Relaxed surfaces of SiCo2Mn3O12H2 (P2/m)

Miller indices refer to the conventional cell with roughly a = 13.5 Å, b = 2.8 Å, c = 4.2 Å, beta = 91.0°. A slab's termination, or an adsorbate's site, needn't be the most stable one. Unless it was free, the lattice is the bulk crystal's, which may come from another functional.

A (30-1) slab (16 Co, 16 H, 24 Mn, 96 O and 8 Si atoms, net moment 3.9 μB), relaxed in r2SCAN+rVV10:
160
Lattice="5.5843 0 0 -0.0001 18.3809 0 0 0 26.4726" pbc="T T F"
H 0 10.599 6.826
H 2.792 10.641 6.846
O 2.802 3.589 7.204
O 0.008 3.689 7.207
O 0 9.776 7.331
O 2.792 9.801 7.322
O 0.002 15.766 7.294
O 2.797 15.818 7.29
O 1.356 1.65 8.195
O 4.236 1.652 8.21
Mn 1.41 3.587 8.322
Mn 4.202 3.589 8.315
O 1.426 7.892 8.316
O 4.157 7.891 8.315
O 1.44 5.487 8.435
Mn 0.001 6.666 8.399
O 1.401 13.831 8.37
O 4.188 13.831 8.37
Co 1.395 15.798 8.415
Co 4.2 15.8 8.416
Mn 2.796 0.477 8.477
O 4.145 5.486 8.457
O 1.372 17.639 8.503
O 4.223 17.639 8.522
Mn 0.005 0.509 8.639
Co 1.388 9.731 8.588
Co 4.196 9.731 8.588
O 1.396 11.653 8.63
O 4.189 11.653 8.63
Mn 2.793 6.693 8.693
Si 0.001 12.761 8.835
Si 2.793 12.769 8.831
O 2.783 3.505 9.655
O 5.58 3.534 9.656
O 0.005 15.667 9.782
O 2.796 15.673 9.78
O 0 9.599 9.889
O 2.792 9.57 9.888
H 0.006 14.708 10.028
H 2.797 14.71 10.019
H 2.792 8.56 10.066
H 0.001 8.1 10.232
O 0.007 0.797 10.404
O 2.795 0.795 10.458
O 0.001 7.114 10.489
O 2.794 7.122 10.473
O 0.001 13.1 10.454
O 2.793 13.109 10.451
Mn 0.007 3.845 11.427
Mn 2.799 3.838 11.417
O 1.395 5.075 11.388
O 4.193 5.074 11.387
O 1.409 11.08 11.511
O 4.176 11.08 11.511
O 1.398 17.262 11.534
O 4.19 17.261 11.528
Mn 4.17 0.782 11.632
Mn 1.411 0.786 11.66
O 4.187 2.643 11.745
Co 1.395 6.931 11.726
Co 4.191 6.931 11.726
Si 0 9.945 11.682
Co 1.398 12.962 11.732
Co 4.188 12.962 11.732
O 1.397 2.645 11.754
Si 2.792 9.959 11.791
Mn 2.788 16.069 11.768
Mn 5.581 16.073 11.792
O 1.406 8.84 11.881
O 4.179 8.841 11.881
O 1.397 14.84 11.892
O 4.188 14.84 11.892
O 2.789 0.711 12.883
O 5.571 0.716 12.876
O 0.001 6.748 13.004
O 2.793 6.732 12.972
O 0.001 12.79 12.987
O 2.792 12.809 12.989
H 2.792 5.278 13.249
H 0.001 11.77 13.209
H 2.793 11.805 13.223
H 0 5.313 13.263
O 0 4.293 13.486
O 2.793 4.274 13.484
O 0 10.335 13.469
O 2.792 10.351 13.501
O 0.014 16.368 13.597
O 2.796 16.372 13.589
O 1.397 2.243 14.581
O 4.188 2.244 14.581
O 1.406 8.243 14.592
O 4.179 8.243 14.592
Mn 0.004 1.01 14.681
Mn 2.797 1.014 14.705
Co 1.397 4.121 14.741
Co 4.187 4.122 14.741
Si 2.793 7.124 14.682
Co 1.394 10.153 14.747
Co 4.19 10.152 14.746
O 1.398 14.44 14.728
O 4.188 14.438 14.718
Si 0.001 7.138 14.791
Mn 1.415 16.301 14.841
Mn 4.174 16.298 14.812
O 1.395 18.204 14.944
O 4.187 18.203 14.939
O 1.409 6.004 14.962
O 4.176 6.004 14.962
Mn 5.578 13.239 15.045
O 1.392 12.01 15.086
O 4.19 12.008 15.085
Mn 2.786 13.245 15.055
O 0 3.983 16.019
O 2.792 3.974 16.022
O 0 9.97 15.984
O 2.792 9.961 16
O 2.79 16.289 16.015
O 5.578 16.286 16.069
H 0 8.984 16.241
H 5.579 2.376 16.445
H 2.793 8.524 16.406
H 2.788 2.373 16.453
O 0.001 7.484 16.584
O 2.793 7.514 16.584
O 2.789 1.411 16.693
O 5.58 1.416 16.691
O 0.005 13.549 16.817
O 2.803 13.578 16.818
Si 0 4.322 17.638
Si 2.792 4.315 17.641
O 1.396 5.43 17.843
O 4.189 5.43 17.843
Mn 2.792 10.39 17.78
Mn 5.58 16.574 17.834
Co 1.389 7.353 17.885
Co 4.197 7.352 17.885
O 1.44 11.598 18.015
O 4.145 11.596 18.037
Mn 2.789 16.606 17.996
O 1.362 17.826 17.95
O 4.213 17.825 17.97
Co 1.385 1.284 18.057
Co 4.191 1.286 18.058
O 1.397 3.253 18.102
O 4.184 3.253 18.103
Mn 0 10.417 18.074
O 1.429 9.192 18.158
O 4.159 9.192 18.157
Mn 1.384 13.494 18.158
Mn 4.175 13.496 18.151
O 1.349 15.432 18.262
O 4.229 15.434 18.277
O 0.001 7.307 19.142
O 2.789 1.266 19.182
O 5.583 1.318 19.178
O 2.793 7.282 19.15
O 5.578 13.394 19.266
O 2.783 13.495 19.269
H 2.793 6.443 19.627
H 0.001 6.484 19.647

A (20-1) slab (12 Co, 12 H, 18 Mn, 72 O and 6 Si atoms, net moment 0.6 μB), relaxed in r2SCAN+rVV10 with the first 48 atoms held:
120
Lattice="5.5843 0 0 -2.7921 15.8763 0 0 0 26.4095" pbc="T T F"
H 0.001 15.797 11.204
H 2.793 15.797 11.204
Mn 0.006 7.73 11.299
Mn 2.798 7.73 11.299
O 1.395 6.592 11.755
O 4.187 6.592 11.755
O 0 14.457 11.815
O 2.792 14.457 11.815
Mn 1.396 4.714 11.947
Mn 4.188 4.714 11.947
O 1.398 2.836 12.14
O 4.19 2.836 12.14
O 0 10.847 12.08
O 2.793 10.847 12.08
Mn -0.006 1.697 12.596
Mn 2.787 1.697 12.596
H -0.001 9.506 12.691
H 2.792 9.506 12.691
O 1.396 0.53 12.972
O 4.188 0.53 12.972
O 0 8.556 13.108
O 2.792 8.556 13.108
Co -1.396 14.523 13.075
Co 1.396 14.523 13.075
O -0.004 4.882 13.16
O 2.788 4.882 13.16
O -1.396 12.637 13.335
O 1.396 12.637 13.335
Si 0 11.577 13.745
Si 2.792 11.577 13.745
O -1.396 10.516 14.155
O 1.396 10.516 14.155
O 0.005 2.396 14.33
O 2.797 2.396 14.33
Co -1.396 8.631 14.415
Co 1.397 8.631 14.415
O 0.001 14.598 14.381
O 2.793 14.598 14.381
O 1.397 6.747 14.518
O 4.189 6.747 14.518
H 0.001 13.648 14.799
H 2.793 13.648 14.799
Mn 0.006 5.581 14.894
Mn 2.798 5.581 14.894
O 1.395 4.442 15.349
O 4.187 4.442 15.349
O 0 12.307 15.41
O 2.792 12.307 15.41
O 2.797 6.928 7.197
O 0.005 6.956 7.196
O 0.006 0.581 8.287
O 2.798 0.608 8.278
O 1.39 4.939 8.343
O 4.219 4.938 8.342
Mn 1.404 6.764 8.304
Mn 4.201 6.764 8.305
Mn 2.803 3.806 8.914
H 0 11.187 8.868
H 2.792 11.187 8.868
Mn 0.011 3.828 8.998
O 1.393 2.612 9.162
O 4.217 2.613 9.169
Co 1.397 0.769 9.394
Co 4.197 0.769 9.394
O 2.786 7.127 9.549
O 0 10.5 9.545
O 2.792 10.499 9.545
O -0.006 7.126 9.552
O -1.392 14.687 9.641
O 1.397 14.687 9.641
Si 0.001 13.744 10.31
Si 2.793 13.743 10.311
O -1.396 12.618 10.382
O 1.397 12.618 10.382
O 0.008 4.55 10.727
O 0.003 0.853 10.771
O 2.795 0.853 10.768
O 2.803 4.553 10.767
Co -1.396 10.735 10.798
Co 1.396 10.735 10.798
O -1.396 8.896 10.972
O 1.396 8.896 10.972
Mn 1.398 2.563 15.568
Mn 4.191 2.563 15.568
O 0.001 8.735 15.665
O 2.793 8.736 15.664
O 1.404 0.782 16.004
O 4.196 0.782 16.005
Mn -0.003 15.446 16.296
Mn 2.789 15.446 16.296
H -0.002 7.265 16.36
H 2.79 7.267 16.361
Co -1.396 12.424 16.714
Co 1.397 12.424 16.714
O -1.395 14.283 16.674
O 1.397 14.283 16.674
O -0.005 2.816 16.789
O 2.787 2.817 16.789
O -0.001 6.361 16.765
O 2.791 6.362 16.765
O -1.396 10.528 17.116
O 1.397 10.528 17.116
Si 0.001 9.407 17.182
Si 2.793 9.407 17.182
O -1.396 8.45 17.838
O 1.396 8.45 17.838
O 0 12.616 17.967
O 2.793 12.616 17.967
Co 1.395 6.482 18.14
Co 4.187 6.482 18.14
O 1.395 4.668 18.341
O 4.188 4.668 18.342
Mn -0.005 3.405 18.49
Mn 2.787 3.405 18.49
H 0 11.906 18.621
H 2.793 11.905 18.619
O 1.394 2.426 19.053
O 4.186 2.425 19.052
O 0 6.705 19.238
O 2.792 6.705 19.238

A (301) slab (16 Co, 16 H, 24 Mn, 96 O and 8 Si atoms, net moment 0.1 μB), relaxed in r2SCAN+rVV10:
160
Lattice="5.5843 0 0 0.0008 18.6912 0 0 0 26.143" pbc="T T F"
H 0.003 5.73 7.105
H 2.787 5.73 7.102
O 1.4 3.846 7.165
O 4.192 3.805 7.174
O 1.393 15.993 7.269
O 4.195 16.045 7.273
O 1.399 9.952 7.446
O 4.19 9.952 7.446
O 0.001 5.857 8.069
O 2.798 5.858 8.066
O 0.042 18.143 8.077
O 2.752 18.139 8.072
Mn 4.189 0.638 8.323
O 0.033 1.863 8.294
O 2.756 1.864 8.299
Mn 0.017 3.72 8.318
Mn 2.798 3.72 8.314
O 0.003 11.903 8.293
O 2.794 11.903 8.292
Si 0.002 10.143 8.431
Si 2.795 10.144 8.432
Mn 2.788 16.249 8.378
Mn 0.008 16.265 8.362
Mn 1.401 0.611 8.485
Co 1.4 7.109 8.566
Co 4.192 7.11 8.565
O 0.002 8.275 8.732
O 2.794 8.275 8.737
Co 1.399 13.031 8.651
Co 4.191 13.029 8.651
O 2.798 14.308 8.82
O 5.584 14.308 8.815
O 4.185 3.849 9.6
O 1.394 3.861 9.604
O 1.398 10.191 9.708
O 4.19 10.191 9.711
O 1.396 16.368 9.686
O 4.194 16.374 9.686
H 0 14.525 9.82
H 2.797 14.523 9.831
O 1.4 0.397 10.256
O 4.187 0.399 10.316
O 1.398 6.606 10.335
O 4.19 6.605 10.335
H 2.795 8.577 10.291
H 5.583 8.579 10.29
O 1.397 12.839 10.491
O 4.191 12.839 10.491
O 0.006 2.383 11.302
O 2.797 2.384 11.311
O 0.001 8.66 11.289
O 2.794 8.659 11.291
O 0.001 14.748 11.296
O 2.794 14.745 11.288
Mn 1.399 3.597 11.437
Mn 4.191 3.597 11.429
Mn 2.8 0.525 11.523
Mn 5.557 0.527 11.493
Co 1.396 15.98 11.502
Co 4.192 15.982 11.499
Mn 0.005 6.661 11.585
Mn 2.797 6.662 11.585
Co 1.398 9.956 11.554
Co 4.19 9.956 11.561
Si 0.001 12.966 11.619
Si 2.794 12.967 11.617
O 2.789 4.81 11.67
O 5.581 4.81 11.67
O 0.002 11.172 11.845
O 2.793 11.172 11.844
O 2.795 17.253 11.794
O 5.584 17.256 11.787
O 1.388 0.563 12.727
O 4.189 0.575 12.736
O 1.398 13.07 12.737
O 4.189 13.07 12.736
O 1.396 6.787 12.786
O 4.189 6.787 12.785
H 0.005 17.392 12.805
H 2.791 17.383 12.814
H 2.795 11.398 13.329
H 5.58 11.389 13.338
O 1.396 3.303 13.358
O 4.189 3.303 13.357
O 1.396 9.515 13.407
O 4.196 9.527 13.416
O 1.397 15.711 13.407
O 4.188 15.711 13.406
O 2.791 11.528 14.349
O 2.792 17.609 14.299
O 5.583 17.609 14.298
O 0.002 11.525 14.356
O 0.004 5.28 14.473
O 2.796 5.28 14.473
Si 2.792 15.814 14.526
Si 5.584 15.815 14.524
Co 1.394 0.134 14.582
Co 4.187 0.134 14.589
Mn 2.788 3.428 14.558
Mn 5.579 3.428 14.558
Mn 2.784 9.565 14.62
Co 1.394 12.799 14.644
Co 4.189 12.801 14.641
Mn 1.393 6.493 14.714
Mn 4.186 6.493 14.706
Mn 0.028 9.562 14.65
O 2.788 7.706 14.832
O 5.578 7.707 14.841
O 5.584 14.033 14.847
O 0 1.43 14.854
O 2.791 1.43 14.852
O 2.792 14.036 14.855
O 1.395 15.943 15.652
O 4.189 15.942 15.652
O 1.395 3.485 15.808
O 4.187 3.484 15.808
O 1.397 9.691 15.827
H 0.002 1.511 15.853
H 2.789 1.512 15.852
O 4.185 9.693 15.887
H 0.001 14.256 16.323
H 2.789 14.258 16.312
O 1.395 18.59 16.432
O 4.188 18.59 16.435
O 1.399 6.241 16.543
O 4.19 6.229 16.539
O 1.391 12.407 16.457
O 4.189 12.413 16.457
O 0.002 14.473 17.328
O 2.788 14.473 17.323
O 2.79 1.815 17.406
O 5.582 1.815 17.411
Co 4.187 15.75 17.492
Co 1.395 15.752 17.492
Co 1.393 2.98 17.578
Co 4.185 2.981 17.577
Mn 4.184 9.479 17.658
Si 2.791 18.638 17.711
Si 5.583 18.638 17.712
Mn 2.787 6.37 17.829
Mn 5.567 6.37 17.825
O 2.829 8.226 17.844
O 5.552 8.227 17.849
Mn 1.396 9.452 17.82
Mn 2.798 12.532 17.765
Mn 5.577 12.516 17.781
O 2.791 16.878 17.851
O 5.583 16.878 17.85
O 0 4.233 18.074
O 2.787 4.232 18.077
O 2.834 10.642 18.071
O 5.544 10.638 18.066
O 1.395 0.138 18.697
O 4.186 0.138 18.697
O 1.391 12.736 18.87
O 4.193 12.788 18.874
H 2.797 4.36 19.041
H 5.582 4.36 19.038
O 4.185 6.244 18.978
O 1.393 6.285 18.969
